Relaxed point defects in CaLa2S4 (I-42d)

Each is one defect in a periodic cell, named by the atoms that it adds and removes. Nearby atoms may have rearranged, and its site needn't be the most stable one. Unless it was free, the lattice is the bulk crystal's, which may come from another functional.

S in place of one Ca atom (Ca7La16S33, charge +3, atomic moments summing to 0.7 μB), loosely relaxed in r2SCAN:
56
Lattice="-8.6858 8.6858 0 8.6858 8.6858 0 0 8.6858 -8.7503" pbc="T T T"
S 6.097 16.946 -8.543
S 2.928 17.882 -8.355
S -2.748 16.75 -8.312
S -5.815 18.028 -8.338
La -5.621 15.217 -7.664
La -3.202 11.001 -7.594
La 3.1 15.086 -7.593
La -3.211 19.517 -7.613
S 5.853 13.769 -7.057
S -2.832 13.727 -7.015
S 2.722 21.049 -6.922
S 2.775 12.372 -6.847
Ca -0.07 21.706 -6.71
Ca -0.063 13.037 -6.469
S -0.684 10.288 -6.062
S 0.628 15.795 -6.055
S 0.628 7.033 -6.006
S -0.653 18.919 -6.039
La 2.211 18.372 -5.683
La 2.097 9.747 -5.56
La -2.21 16.274 -5.583
La -2.112 7.596 -5.473
S -3.735 10.229 -4.845
S 4.947 10.185 -4.803
S -4.979 15.769 -4.809
S 3.722 15.818 -4.833
Ca -4.278 13.017 -4.355
Ca 4.347 13.016 -4.335
S 7.213 13.629 -3.916
S -1.559 13.746 -3.906
S 1.553 12.351 -3.834
S -7.072 11.78 -3.707
La -1.129 10.858 -3.275
La 7.413 10.914 -3.263
La 1.224 15.057 -3.259
La 1.152 6.518 -3.246
S -7.118 9.891 -2.784
S -1.549 8.032 -2.681
S 1.52 9.269 -2.669
S -1.353 16.541 -2.567
Ca 4.238 8.68 -2.265
Ca -4.262 8.734 -2.156
S 3.698 5.889 -1.67
S -3.689 11.489 -1.716
S 4.967 11.461 -1.698
S 3.687 14.631 -1.723
La -2.238 5.541 -1.112
La -2.148 14.004 -1.074
La 2.153 11.856 -1.029
La 2.259 3.237 -0.821
S 7.812 8.829 -0.779
S 0.655 14.416 -0.492
S -0.62 3.103 -0.436
S 0.605 5.83 -0.429
S -0.657 11.389 -0.426
Ca -0.017 8.669 -0.042

S in place of one Ca atom (Ca7La16S33, charge -1, atomic moments summing to 0.7 μB), loosely relaxed in r2SCAN:
56
Lattice="-8.6858 8.6858 0 8.6858 8.6858 0 0 8.6858 -8.7503" pbc="T T T"
S 7.578 16.492 -8.33
S -2.705 16.753 -8.312
S 5.567 16.923 -8.283
S -5.773 18.019 -8.303
S 2.797 17.965 -8.299
La 3.145 15.131 -7.671
La -5.506 15.222 -7.738
La -3.207 19.534 -7.689
La -3.143 11.024 -7.639
S 5.895 13.691 -7.064
S 2.732 12.383 -7.047
S -2.767 13.75 -7.021
S 2.823 21.074 -7.034
Ca 0.027 21.68 -6.589
Ca -0.003 13.052 -6.526
S 0.704 7.073 -6.086
S 0.63 15.805 -6.065
S -0.651 10.336 -6.001
S -0.628 18.948 -6.047
La 2.131 9.834 -5.57
La -2.167 16.255 -5.499
La 6.536 16.265 -5.48
La 2.198 18.514 -5.489
S -3.704 10.275 -4.86
S 4.949 10.266 -4.879
S -5.018 15.806 -4.884
S 3.741 15.801 -4.888
Ca 4.36 13.035 -4.364
Ca -4.35 13.049 -4.319
S -7.109 12.394 -3.894
S 1.606 12.421 -3.902
S 7.133 13.647 -3.926
S -1.558 13.669 -3.903
La 1.147 6.487 -3.254
La -1.138 10.886 -3.259
La 7.569 10.832 -3.198
La 1.164 15.215 -3.232
S -1.553 8.055 -2.703
S 1.558 9.314 -2.716
S -1.672 16.737 -2.713
S 1.609 17.998 -2.734
Ca 4.292 8.707 -2.339
Ca -4.319 8.72 -2.217
S 3.784 14.635 -1.762
S 3.731 5.903 -1.73
S -3.712 11.478 -1.737
S 4.971 11.452 -1.731
La -2.129 5.511 -1.115
La -6.555 11.767 -1.072
La 2.189 11.851 -1.11
La -2.088 14.226 -1.082
S -0.669 2.943 -0.453
S 0.652 5.979 -0.473
S 0.783 14.348 -0.52
S -0.625 11.41 -0.448
Ca 0.016 8.698 -0.001

S in place of one Ca atom (Ca7La16S33, charge -3, atomic moments summing to 0.6 μB), loosely relaxed in r2SCAN:
56
Lattice="-8.6858 8.6858 0 8.6858 8.6858 0 0 8.6858 -8.7503" pbc="T T T"
S -5.193 18 -8.471
S -2.511 16.702 -8.265
S 5.752 16.718 -8.292
S 2.729 18.011 -8.291
S -7.586 17.811 -8.2
La -5.888 15.346 -7.759
La -3.146 10.833 -7.693
La 3.163 15.188 -7.71
La -3.046 19.543 -7.689
S 5.92 13.655 -7.054
S 2.726 12.382 -7.045
S -2.789 13.624 -7.005
S 2.742 21.121 -7.033
Ca -0.04 13.036 -6.544
Ca -0.026 21.65 -6.497
S 0.621 15.783 -6.052
S -0.622 18.939 -6.011
S 0.515 6.9 -5.913
S -0.736 10.345 -5.938
La 2.095 9.799 -5.638
La 6.507 16.24 -5.555
La -2.222 16.188 -5.506
La 2.163 18.527 -5.504
S -5.042 15.8 -4.955
S -3.766 10.27 -4.867
S 4.932 10.266 -4.9
S 3.728 15.751 -4.891
Ca -4.396 13.043 -4.376
Ca 4.304 12.999 -4.381
S 1.55 12.411 -3.906
S 7.022 13.605 -3.856
S -1.598 13.67 -3.892
S -7.126 12.349 -3.808
La 1.134 6.458 -3.22
La 7.506 10.836 -3.21
La -1.177 10.88 -3.235
La 1.091 15.201 -3.234
S 1.638 17.937 -2.79
S -1.583 8.044 -2.732
S 1.561 9.31 -2.737
S -1.648 16.743 -2.734
Ca -4.292 8.701 -2.348
Ca 4.305 8.705 -2.285
S 3.697 5.989 -1.77
S -3.706 11.561 -1.752
S 4.896 11.435 -1.725
S 3.68 14.651 -1.691
La 2.142 11.885 -1.09
La -2.216 14.293 -1.099
La -2.203 5.52 -1.039
La -6.635 11.512 -0.955
S -0.777 2.971 -0.489
S 0.621 5.944 -0.454
S 0.562 14.388 -0.519
S -0.601 11.362 -0.446
Ca 0.066 8.664 -0.056

S in place of one La atom (Ca8La15S33, charge +1), relaxed in r2SCAN:
56
Lattice="-8.6858 8.6858 0 8.6858 8.6858 0 0 8.6858 -8.7503" pbc="T T T"
S 5.864 16.785 -8.267
S -6.029 17.927 -8.313
S 2.768 18.011 -8.308
S -2.703 17.264 -7.949
La -3.212 10.896 -7.701
La -5.584 15.189 -7.631
La 3.172 15.18 -7.638
S -2.805 13.852 -7.202
S 2.628 12.456 -6.996
S 5.836 13.74 -6.993
S -2.568 19.122 -7.037
S 2.761 21.074 -7.039
Ca -0.06 21.83 -6.66
Ca -0.056 13.096 -6.612
S -0.671 19.085 -6.162
S 0.595 7.141 -6.073
S -0.671 10.282 -6.113
S 0.583 15.889 -6.075
La 2.1 9.882 -5.581
La 6.48 16.251 -5.477
La 2.255 18.511 -5.491
La -2.191 16.074 -5.321
S 5.146 10.312 -5.163
S -3.724 10.248 -4.932
S -4.981 15.835 -4.821
S 3.683 15.826 -4.821
Ca 4.346 13.066 -4.573
Ca -4.377 12.986 -4.279
S 7.148 13.607 -3.977
S -7.125 12.345 -3.908
S 1.6 12.418 -3.898
S -1.579 13.618 -3.932
La 1.136 6.483 -3.291
La -1.142 10.832 -3.28
La 1.127 15.196 -3.268
La 7.647 10.842 -3.197
S 1.583 9.292 -2.732
S 1.54 17.999 -2.712
S -1.605 16.743 -2.635
S -1.658 8.031 -2.55
Ca -4.394 8.741 -2.203
Ca 4.308 8.567 -1.994
S 4.982 11.354 -1.926
S -3.68 11.439 -1.827
S 3.68 5.844 -1.685
S 3.748 14.653 -1.638
La -2.167 5.369 -1.256
La 2.195 11.893 -1.144
La -6.384 11.829 -1.009
La -2.238 13.96 -1.014
S -0.635 2.791 -0.47
S 0.572 5.937 -0.493
S -0.545 11.445 -0.529
S 0.586 14.574 -0.482
Ca 0.07 8.698 -0.172
Ca 8.618 8.644 -0.023

S in place of one La atom (Ca8La15S33, charge +3), loosely relaxed in r2SCAN:
56
Lattice="-8.6858 8.6858 0 8.6858 8.6858 0 0 8.6858 -8.7503" pbc="T T T"
Ca 8.54 17.322 -8.625
S -6.098 17.905 -8.407
S 2.78 17.998 -8.428
S 5.819 16.763 -8.279
S -2.722 17.262 -7.942
La -3.175 10.9 -7.719
La -5.605 15.17 -7.63
La 3.195 15.169 -7.635
S -2.828 13.848 -7.198
S 5.799 13.748 -6.992
S -2.558 19.122 -7.032
S 2.638 12.464 -6.879
S 2.679 21.077 -6.938
Ca -0.146 21.841 -6.797
Ca -0.078 13.101 -6.609
S 0.594 7.127 -6.07
S -0.669 10.268 -6.114
S 0.59 15.894 -6.085
S -0.67 19.101 -6.131
La 2.294 18.376 -5.71
La 2.111 9.856 -5.605
La 6.47 16.249 -5.474
La -2.192 16.091 -5.318
S 5.128 10.315 -5.147
S -3.732 10.23 -4.954
S -4.992 15.82 -4.814
S 3.656 15.845 -4.79
Ca 4.361 13.085 -4.531
Ca -4.312 12.954 -4.304
S 7.295 13.601 -3.981
S 1.565 12.413 -3.861
S -1.57 13.627 -3.943
S -7.086 11.736 -3.775
La 1.15 6.564 -3.27
La -1.132 10.836 -3.274
La 1.142 15.118 -3.294
La 7.486 10.835 -3.174
S 1.567 9.295 -2.764
S -7.044 9.861 -2.821
S -1.631 8.019 -2.556
S -1.467 16.731 -2.618
Ca -4.311 8.788 -2.19
Ca 4.339 8.574 -2.032
S 4.945 11.388 -1.921
S -3.692 11.475 -1.841
S 3.663 5.848 -1.724
S 3.744 14.677 -1.658
La -2.147 5.366 -1.255
La 2.166 11.912 -1.11
La -2.242 13.973 -1.035
La 2.349 3.236 -0.814
S -0.629 2.807 -0.467
S 0.599 5.932 -0.492
S -0.576 11.453 -0.512
S 0.584 14.597 -0.506
Ca 0.029 8.699 -0.176

S in place of one La atom (Ca8La15S33, charge -1), loosely relaxed in r2SCAN:
56
Lattice="-8.6858 8.6858 0 8.6858 8.6858 0 0 8.6858 -8.7503" pbc="T T T"
Ca -0.096 17.453 -8.6
S -6.212 17.848 -8.434
S 2.736 17.987 -8.352
S 5.843 16.796 -8.269
S -3.03 17.159 -7.871
La -3.17 10.9 -7.688
La 3.188 15.194 -7.653
La -5.565 15.183 -7.633
S -2.74 13.823 -7.196
S 2.811 21.066 -7.056
S 2.629 12.47 -7.031
S 5.832 13.763 -6.995
S -3.58 18.999 -7.018
Ca -0.035 13.06 -6.608
Ca -0.115 21.619 -6.642
S 0.599 7.034 -6.083
S -0.58 10.249 -6.118
S 0.633 15.772 -6.081
S -0.447 18.891 -5.998
La 2.289 9.881 -5.673
La 6.521 16.241 -5.492
La 2.269 18.501 -5.494
La -2.112 16.172 -5.34
S -3.63 10.264 -4.932
S 5.139 10.327 -4.914
S -4.928 15.786 -4.843
S 3.721 15.828 -4.828
Ca 4.38 13.087 -4.533
Ca -4.32 12.979 -4.28
S 7.175 13.615 -3.977
S -7.04 12.4 -3.851
S 1.64 12.421 -3.92
S -1.545 13.623 -3.923
La 1.172 6.521 -3.291
La -1.075 10.808 -3.289
La 1.156 15.171 -3.261
La -0.953 19.521 -3.305
S 1.643 9.315 -2.824
S 1.59 17.981 -2.747
S -1.565 16.732 -2.615
S -1.642 8.036 -2.531
Ca -4.367 8.728 -2.167
Ca 4.333 8.605 -2.062
S 5.014 11.369 -1.896
S -3.673 11.428 -1.819
S 3.721 5.873 -1.679
S 3.78 14.629 -1.654
La -2.114 5.341 -1.253
La 2.21 11.872 -1.148
La -6.382 11.82 -1.04
La -2.216 13.912 -1.013
S -0.597 2.794 -0.49
S 0.576 6.005 -0.495
S -0.52 11.432 -0.548
S 0.59 14.547 -0.502
Ca 8.549 8.607 -0.059

S in place of one La atom (Ca8La15S33, charge -3), loosely relaxed in r2SCAN:
56
Lattice="-8.6858 8.6858 0 8.6858 8.6858 0 0 8.6858 -8.7503" pbc="T T T"
S 5.914 16.754 -8.301
S -6.04 17.895 -8.262
S 2.754 18.015 -8.291
S -3.012 16.181 -8.164
S -2.626 18.191 -8.165
La 3.155 15.219 -7.659
La -3.179 10.808 -7.639
La -5.666 15.113 -7.604
S -2.815 13.533 -7.057
S 2.612 12.486 -7.002
S 5.81 13.743 -7.031
S 2.665 21.052 -6.988
Ca -0.182 21.668 -6.639
Ca -0.069 13.092 -6.513
S -0.575 10.234 -6.065
S 0.549 15.884 -6.114
S 0.551 7.045 -6.049
S -0.452 19.057 -5.873
La -2.225 16.679 -5.559
La 2.301 9.888 -5.518
La 6.46 16.225 -5.463
La 2.224 18.508 -5.417
S -3.672 10.233 -4.888
S -4.962 15.826 -4.874
S 3.663 15.797 -4.864
S 4.987 10.3 -4.649
Ca 4.373 13.021 -4.633
Ca -4.284 13.045 -4.372
S 1.605 12.427 -3.909
S 7.105 13.636 -3.924
S -1.529 13.676 -3.915
S -7.034 12.438 -3.779
La 1.148 6.517 -3.271
La -1.111 10.887 -3.286
La 1.09 15.223 -3.3
La 7.618 10.874 -3.212
S 1.59 9.325 -2.708
S -1.544 16.748 -2.659
S -1.621 8.053 -2.6
S 1.635 17.991 -2.625
Ca 4.386 8.732 -2.207
S -3.692 11.58 -1.914
Ca -4.272 8.772 -1.829
S 3.711 5.996 -1.69
S 3.662 14.592 -1.712
S 5.018 11.465 -1.624
La -2.197 5.339 -1.148
La 2.223 11.951 -1.127
La -2.227 14.035 -1.061
La -6.364 11.867 -1.018
S -0.486 11.562 -0.574
S 0.575 5.975 -0.497
S 0.568 14.642 -0.495
S -0.55 2.789 -0.44
Ca -0.03 8.797 -0.068
Ca 8.642 8.683 -0.022

S in place of one La atom (Ca8La15S33, charge -5), loosely relaxed in r2SCAN:
56
Lattice="-8.6858 8.6858 0 8.6858 8.6858 0 0 8.6858 -8.7503" pbc="T T T"
S -2.842 16.568 -8.516
S -6.217 17.794 -8.433
S 5.868 16.836 -8.268
S 2.688 18.032 -8.298
La -5.542 15.182 -7.711
La 3.101 15.261 -7.676
La -3.085 10.908 -7.537
S 2.464 12.639 -7.08
S 5.887 13.841 -7.145
S -2.795 13.672 -7.002
S 2.706 21.095 -7.004
S -3.813 19.199 -6.926
Ca -0.145 21.678 -6.724
Ca -0.121 13.141 -6.492
S 0.558 6.988 -6.126
S -0.518 10.218 -6.087
S 0.494 15.931 -6.119
S -0.494 19.102 -5.91
La -2.432 16.957 -5.729
La 2.533 9.916 -5.643
La 6.484 16.21 -5.514
La 2.199 18.53 -5.472
Ca 4.576 12.712 -5.043
S -3.682 10.205 -4.869
S 3.695 15.745 -4.902
S -4.968 15.789 -4.942
Ca -4.253 13.046 -4.383
S 5.048 10.164 -4.012
S 1.698 12.411 -3.947
S -1.477 13.576 -3.913
S 7.093 13.59 -3.932
S -6.976 12.423 -3.752
La 1.091 15.186 -3.363
La 1.162 6.531 -3.336
La -0.985 10.821 -3.328
La 7.629 10.84 -3.136
S -1.54 8.046 -2.762
S 1.658 9.301 -2.74
S 1.622 17.96 -2.736
S -1.506 16.641 -2.634
Ca -4.276 8.701 -2.063
Ca 4.411 8.699 -1.902
S -3.623 11.484 -1.916
S 3.741 5.949 -1.695
S 3.661 14.623 -1.739
S 5.036 11.575 -1.377
La -2.213 5.446 -1.113
La 2.226 11.94 -1.143
La -2.197 13.963 -1.144
La -6.267 11.772 -1
S 0.576 6.029 -0.567
S -0.516 11.433 -0.553
S 0.589 14.537 -0.538
S -0.488 2.803 -0.418
Ca -0.109 8.718 -0.076
Ca -0.124 17.276 -0.087

S in place of one La atom (Ca8La15S33, charge +2, atomic moments summing to 0.7 μB), loosely relaxed in r2SCAN:
56
Lattice="-8.6858 8.6858 0 8.6858 8.6858 0 0 8.6858 -8.7503" pbc="T T T"
Ca 8.519 17.323 -8.639
S -6.162 17.909 -8.427
S 2.774 17.992 -8.437
S 5.819 16.769 -8.278
S -2.926 17.211 -7.976
La -3.176 10.907 -7.708
La -5.59 15.185 -7.623
La 3.192 15.186 -7.626
S -2.802 13.852 -7.194
S -3.061 19.127 -7.206
S 5.79 13.747 -6.999
S 2.72 21.084 -6.958
S 2.632 12.472 -6.866
Ca -0.182 21.662 -6.76
Ca -0.081 13.092 -6.605
S 0.594 7.081 -6.063
S -0.662 10.266 -6.117
S 0.633 15.807 -6.082
S -0.515 18.899 -6.034
La 2.274 18.407 -5.709
La 2.112 9.845 -5.607
La 6.488 16.244 -5.476
La -2.128 16.191 -5.366
S 5.072 10.333 -5.194
S -3.702 10.252 -4.938
S -4.956 15.822 -4.816
S 3.678 15.852 -4.778
Ca 4.361 13.083 -4.526
Ca -4.272 12.981 -4.3
S 7.289 13.607 -3.991
S 1.571 12.414 -3.858
S -1.55 13.658 -3.944
S -7.001 11.816 -3.725
La 1.166 6.59 -3.253
La -1.121 10.846 -3.264
La 7.549 10.834 -3.269
La 1.157 15.117 -3.283
S 1.582 9.311 -2.777
S -6.998 9.921 -2.824
S -1.612 8.023 -2.551
S -1.444 16.747 -2.621
Ca -4.292 8.779 -2.18
Ca 4.36 8.589 -2.047
S 4.97 11.386 -1.949
S -3.678 11.47 -1.813
S 3.683 5.865 -1.709
S 3.754 14.664 -1.655
La -2.131 5.353 -1.248
La 2.187 11.905 -1.106
La -2.22 13.968 -1.033
La 2.348 3.253 -0.801
S -0.626 2.806 -0.49
S 0.597 5.961 -0.489
S -0.548 11.462 -0.53
S 0.589 14.594 -0.497
Ca -0.052 8.743 -0.005

S in place of one La atom (Ca8La15S33, charge -2, atomic moments summing to 0.7 μB), loosely relaxed in r2SCAN:
56
Lattice="-8.6858 8.6858 0 8.6858 8.6858 0 0 8.6858 -8.7503" pbc="T T T"
Ca -0.1 17.446 -8.727
S -6.125 17.877 -8.423
S -2.862 16.685 -8.331
S 5.886 16.766 -8.323
S 2.746 17.994 -8.327
La -3.156 10.858 -7.686
La -5.522 15.18 -7.684
La 3.184 15.204 -7.669
S -2.767 13.642 -7.058
S 2.755 21.08 -7.054
S 2.643 12.473 -7.029
S 5.846 13.741 -7.001
Ca -0.028 13.037 -6.569
S -3.716 18.798 -6.577
Ca -0.126 21.623 -6.649
S 0.619 7.043 -6.103
S -0.586 10.222 -6.117
S 0.616 15.786 -6.118
S -0.514 18.909 -5.98
La 2.268 9.836 -5.611
La 6.517 16.232 -5.522
La -2.155 16.304 -5.543
La 2.231 18.503 -5.489
S -3.655 10.252 -4.936
S -4.926 15.815 -4.868
S 3.696 15.851 -4.864
S 5.05 10.421 -4.549
Ca 4.363 13.153 -4.543
Ca -4.289 13.004 -4.35
S -7.033 12.406 -3.85
S 1.612 12.415 -3.93
S 7.146 13.644 -3.904
S -1.536 13.668 -3.927
La 1.148 6.511 -3.3
La -1.08 10.855 -3.312
La 1.1 15.198 -3.3
La -0.947 19.563 -3.25
S 1.636 9.302 -2.761
S -1.571 8.062 -2.675
S -1.557 16.744 -2.698
S 1.605 17.984 -2.72
Ca 4.373 8.634 -2.122
Ca -4.301 8.722 -2.042
S -3.659 11.472 -1.866
S 5.031 11.421 -1.753
S 3.727 5.908 -1.697
S 3.718 14.577 -1.74
La -2.16 5.461 -1.125
La 2.201 11.888 -1.147
La -6.349 11.836 -1.042
La -2.214 13.957 -1.034
S -0.533 11.458 -0.554
S -0.555 2.81 -0.462
S 0.602 5.994 -0.508
S 0.591 14.576 -0.515
Ca -0.083 17.322 -0.081

S in place of one La atom (Ca8La15S33, charge -4, atomic moments summing to 0.6 μB), loosely relaxed in r2SCAN:
56
Lattice="-8.6858 8.6858 0 8.6858 8.6858 0 0 8.6858 -8.7503" pbc="T T T"
S -2.819 16.565 -8.479
S -6.153 17.876 -8.418
S 5.881 16.809 -8.306
S 2.708 18.023 -8.316
La -5.511 15.202 -7.7
La 3.123 15.248 -7.685
La -3.123 10.887 -7.586
S 2.524 12.579 -7.087
S 5.872 13.791 -7.113
S -2.794 13.651 -7.014
S 2.723 21.102 -7.024
S -3.76 19 -6.665
Ca -0.132 21.669 -6.69
Ca -0.089 13.113 -6.513
S 0.587 7.04 -6.123
S -0.548 10.235 -6.092
S 0.534 15.884 -6.119
S -0.492 19.038 -5.943
La -2.332 16.725 -5.652
La 2.4 9.865 -5.599
La 6.486 16.225 -5.525
La 2.215 18.511 -5.491
S -3.681 10.227 -4.879
Ca 4.466 12.874 -4.919
S -4.964 15.795 -4.898
S 3.697 15.756 -4.9
Ca -4.267 13.038 -4.374
S 5.08 10.257 -4.2
S 1.668 12.411 -3.951
S -1.501 13.617 -3.919
S 7.102 13.619 -3.942
S -7.016 12.426 -3.818
La 1.147 6.532 -3.326
La -1.038 10.847 -3.318
La 1.099 15.192 -3.349
La 7.664 10.867 -3.184
S -1.546 8.059 -2.752
S 1.642 9.309 -2.737
S -1.517 16.686 -2.658
S 1.622 17.973 -2.734
Ca -4.273 8.724 -2.026
Ca 4.41 8.706 -2.009
S -3.654 11.49 -1.865
S 3.737 5.95 -1.702
S 3.673 14.618 -1.736
S 5.025 11.519 -1.485
La -2.205 5.448 -1.122
La -6.342 11.835 -1.051
La 2.219 11.941 -1.14
La -2.195 13.986 -1.115
S 0.588 6.011 -0.557
S -0.521 11.457 -0.563
S 0.597 14.575 -0.528
S -0.522 2.809 -0.432
Ca -0.118 8.732 -0.057
Ca -0.087 17.314 -0.087

Ca in place of one S atom (Ca9La16S31, charge +2, atomic moments summing to 0.8 μB), relaxed in r2SCAN:
56
Lattice="-8.6858 8.6858 0 8.6858 8.6858 0 0 8.6858 -8.7503" pbc="T T T"
Ca 8.673 17.353 -8.726
S 5.862 16.756 -8.267
S -5.932 17.992 -8.29
S -2.594 16.857 -8.161
S 2.675 18.015 -8.249
La -3.58 19.679 -7.869
La -3.209 10.868 -7.679
La -5.489 15.198 -7.657
La 3.191 15.235 -7.641
S 2.689 12.445 -6.986
S -2.803 13.653 -7.043
S 5.876 13.662 -7.041
S 2.775 21.091 -7.008
Ca -0.827 18.484 -6.7
Ca -0.033 13.048 -6.562
Ca 0.025 21.882 -6.565
S 0.62 7.174 -6.114
S -0.585 10.267 -6.067
S 0.496 16.132 -6.035
La 2.201 9.847 -5.475
La 6.488 16.237 -5.481
La 2.349 18.546 -5.351
La -2.346 15.985 -5.287
S -3.2 18.897 -5.111
S -3.621 10.232 -4.865
S -5.072 15.817 -4.806
S 3.688 15.783 -4.827
Ca 4.407 12.997 -4.407
Ca -4.357 12.985 -4.342
S -7.099 12.389 -3.91
S 1.601 12.409 -3.873
S -1.54 13.61 -3.87
S 7.155 13.647 -3.92
La 1.131 6.455 -3.337
La -1.097 10.859 -3.293
La 1.124 15.222 -3.259
La 7.638 10.854 -3.177
S -1.58 8.039 -2.691
S 1.608 9.312 -2.715
S -1.569 16.71 -2.592
S 1.582 18.001 -2.622
Ca -4.332 8.664 -2.193
Ca 4.341 8.654 -2.051
S -3.707 11.496 -1.876
S 4.949 11.422 -1.776
S 3.702 5.909 -1.686
S 3.741 14.617 -1.669
La -2.168 5.453 -1.111
La -6.54 11.916 -1.1
La 2.174 11.886 -1.058
La -2.191 14.203 -1.075
S 0.641 5.846 -0.462
Ca 0.108 8.512 -0.53
S 0.626 14.542 -0.464
S -0.649 2.78 -0.419
S -0.626 11.303 -0.217

Ca in place of one S atom (Ca9La16S31, charge +4), loosely relaxed in r2SCAN:
56
Lattice="-8.6858 8.6858 0 8.6858 8.6858 0 0 8.6858 -8.7503" pbc="T T T"
Ca 8.66 17.331 -8.701
S 5.846 16.73 -8.273
S -5.919 17.989 -8.311
S 2.704 17.999 -8.252
S -2.526 16.896 -8.121
La -3.584 19.656 -7.882
La -3.214 10.857 -7.7
La -5.494 15.187 -7.653
La 3.22 15.195 -7.651
S 5.864 13.654 -7.062
S 2.706 12.401 -7.02
S -2.832 13.653 -7.034
S 2.759 21.062 -6.999
Ca -0.757 18.509 -6.701
Ca 0.012 21.994 -6.653
Ca -0.04 13.016 -6.553
S 0.63 7.213 -6.121
S -0.607 10.257 -6.046
S 0.502 16.249 -5.989
La 2.15 9.849 -5.489
La 6.482 16.236 -5.466
La 2.472 18.492 -5.354
La -2.346 15.953 -5.303
S -2.963 18.989 -5.155
S -3.59 10.237 -4.84
S 3.687 15.781 -4.827
S -5.067 15.892 -4.811
Ca -4.387 12.998 -4.368
Ca 4.408 13.025 -4.379
S -7.245 12.283 -4.034
S 1.593 12.402 -3.896
S -1.541 13.599 -3.886
S 7.145 13.642 -3.893
La 1.102 6.443 -3.354
La -1.08 10.852 -3.259
La 1.122 15.218 -3.251
La 7.592 10.845 -3.022
S -1.573 8.033 -2.672
S 1.588 9.308 -2.723
S -1.591 16.709 -2.601
S 1.567 18.012 -2.63
Ca -4.333 8.661 -2.183
Ca 4.302 8.629 -2.029
S -3.73 11.497 -1.857
S 4.951 11.406 -1.799
S 3.658 5.865 -1.742
S 3.738 14.612 -1.666
La -2.173 5.494 -1.085
La -6.579 11.921 -1.148
La 2.176 11.881 -1.069
La -2.21 14.215 -1.106
Ca 0.144 8.505 -0.523
S 0.617 14.545 -0.468
S 0.648 5.836 -0.447
S -0.65 2.792 -0.348
S -0.622 11.323 -0.152

Ca in place of one S atom (Ca9La16S31, charge +3, atomic moments summing to 0.4 μB), relaxed in r2SCAN:
56
Lattice="-8.6858 8.6858 0 8.6858 8.6858 0 0 8.6858 -8.7503" pbc="T T T"
Ca 8.662 17.345 -8.73
S 5.838 16.76 -8.274
S -5.917 17.997 -8.298
S -2.564 16.862 -8.159
S 2.625 18.013 -8.228
La -3.566 19.648 -7.873
La -3.216 10.871 -7.683
La -5.502 15.195 -7.652
La 3.19 15.234 -7.632
S 5.865 13.657 -7.052
S 2.715 12.416 -6.999
S -2.817 13.655 -7.041
S 2.769 21.088 -7.001
Ca -0.715 18.441 -6.732
Ca 0.016 21.887 -6.554
Ca -0.033 13.044 -6.547
S 0.621 7.182 -6.115
S -0.603 10.261 -6.066
S 0.503 16.093 -6.006
La 2.147 9.851 -5.49
La 6.48 16.237 -5.488
La -2.346 15.959 -5.309
La 2.387 18.547 -5.329
S -3.041 18.94 -5.17
S -3.607 10.252 -4.852
S 3.691 15.789 -4.816
S -5.06 15.877 -4.806
Ca 4.415 13.013 -4.391
Ca -4.364 12.997 -4.339
S -7.097 12.389 -3.912
S 1.591 12.409 -3.89
S -1.552 13.609 -3.867
S 7.166 13.646 -3.915
La 1.13 6.461 -3.341
La -1.105 10.862 -3.286
La 7.66 10.86 -3.153
La 1.128 15.215 -3.24
S -1.59 8.035 -2.699
S 1.596 9.322 -2.724
S -1.578 16.721 -2.61
S 1.573 18.007 -2.612
Ca -4.336 8.658 -2.193
Ca 4.327 8.644 -2.038
S 4.941 11.404 -1.805
S -3.733 11.498 -1.847
S 3.685 5.906 -1.69
S 3.736 14.608 -1.663
La 2.101 3.247 -1.121
La -2.172 5.456 -1.106
La 2.172 11.89 -1.062
La -2.2 14.218 -1.076
Ca 0.103 8.501 -0.569
S 0.639 5.837 -0.458
S 0.617 14.539 -0.454
S -0.659 2.78 -0.394
S -0.642 11.31 -0.202

Ca in place of one S atom (Ca9La16S31, charge +1, atomic moments summing to 0.4 μB), loosely relaxed in r2SCAN:
56
Lattice="-8.6858 8.6858 0 8.6858 8.6858 0 0 8.6858 -8.7503" pbc="T T T"
Ca 8.672 17.364 -8.733
S 5.86 16.769 -8.261
S -5.94 17.983 -8.271
S 2.652 18.012 -8.253
S -2.605 16.851 -8.175
La -3.589 19.688 -7.891
La -3.213 10.877 -7.669
La -5.482 15.196 -7.651
La 3.172 15.238 -7.633
S 2.679 12.45 -6.967
S -2.786 13.661 -7.044
S 5.869 13.67 -7.038
S 2.8 21.101 -7.018
Ca -0.827 18.48 -6.699
Ca -0.026 13.056 -6.57
Ca 0.033 21.835 -6.537
S 0.625 7.162 -6.107
S -0.58 10.266 -6.069
S 0.514 16.049 -6.061
La 2.217 9.853 -5.467
La 6.491 16.237 -5.487
La 2.278 18.555 -5.354
La -2.319 16.01 -5.285
S -3.248 18.897 -5.099
S -3.639 10.229 -4.88
S -5.052 15.809 -4.803
S 3.695 15.778 -4.827
Ca 4.406 12.989 -4.412
Ca -4.353 12.979 -4.336
S -7.074 12.398 -3.897
S 1.598 12.414 -3.858
S -1.545 13.618 -3.867
S 7.15 13.657 -3.919
La 1.144 6.449 -3.337
La -1.114 10.864 -3.306
La 1.133 15.229 -3.26
La 7.653 10.863 -3.2
S -1.585 8.041 -2.698
S 1.612 9.308 -2.714
S -1.569 16.706 -2.582
S 1.599 17.988 -2.596
Ca -4.333 8.67 -2.204
Ca 4.348 8.662 -2.043
S -3.696 11.5 -1.903
S 4.935 11.422 -1.763
S 3.714 5.923 -1.672
S 3.746 14.625 -1.665
La -2.166 5.441 -1.114
La -6.52 11.9 -1.082
La -2.187 14.2 -1.065
La 2.166 11.893 -1.049
S 0.639 5.852 -0.481
Ca 0.088 8.519 -0.543
S 0.627 14.551 -0.466
S -0.649 2.783 -0.415
S -0.632 11.309 -0.26
